Relaxed crystal structures

Hf3Ge2 (P4/mbm), relaxed in PBE:
{"group": "P4/mbm", "cell": {"a": 7.164, "c": 3.705}, "sites": [["Hf", "2a", 0, 0, 0], ["Hf", "4h", 0.1699, 0.6699, 0.5], ["Ge", "4g", 0.3689, 0.8689, 0]]}

Hf2Pt2In (P4/mbm), relaxed in PBE:
{"group": "P4/mbm", "cell": {"a": 7.607, "c": 3.377}, "sites": [["In", "2a", 0, 0, 0], ["Hf", "4h", 0.1655, 0.6655, 0.5], ["Pt", "4g", 0.3691, 0.8691, 0]]}

Hf2Pt2Au (P4/mbm), relaxed in PBE:
{"group": "P4/mbm", "cell": {"a": 7.533, "c": 3.324}, "sites": [["Au", "2a", 0, 0, 0], ["Hf", "4h", 0.1686, 0.6686, 0.5], ["Pt", "4g", 0.3688, 0.8688, 0]]}

Hf2Ir2Au (P4/mbm), relaxed in PBE:
{"group": "P4/mbm", "cell": {"a": 7.649, "c": 3.141}, "sites": [["Au", "2a", 0, 0, 0], ["Hf", "4h", 0.1608, 0.6608, 0.5], ["Ir", "4g", 0.3636, 0.8636, 0]]}

Hf3Ir2 (P4/mbm), relaxed in PBE:
{"group": "P4/mbm", "cell": {"a": 7.387, "c": 3.53}, "sites": [["Hf", "2a", 0, 0, 0], ["Hf", "4h", 0.1649, 0.6649, 0.5], ["Ir", "4g", 0.3629, 0.8629, 0]]}

Hf2Ir2Zn (P4/mbm), relaxed in PBE:
{"group": "P4/mbm", "cell": {"a": 7.669, "c": 3.126}, "sites": [["Zn", "2a", 0, 0, 0], ["Hf", "4h", 0.159, 0.659, 0.5], ["Ir", "4g", 0.3621, 0.8621, 0]]}

Hf2Ir2Bi (P4/mbm), relaxed in PBE:
{"group": "P4/mbm", "cell": {"a": 7.937, "c": 3.16}, "sites": [["Bi", "2a", 0, 0, 0], ["Hf", "4h", 0.1539, 0.6539, 0.5], ["Ir", "4g", 0.3671, 0.8671, 0]]}
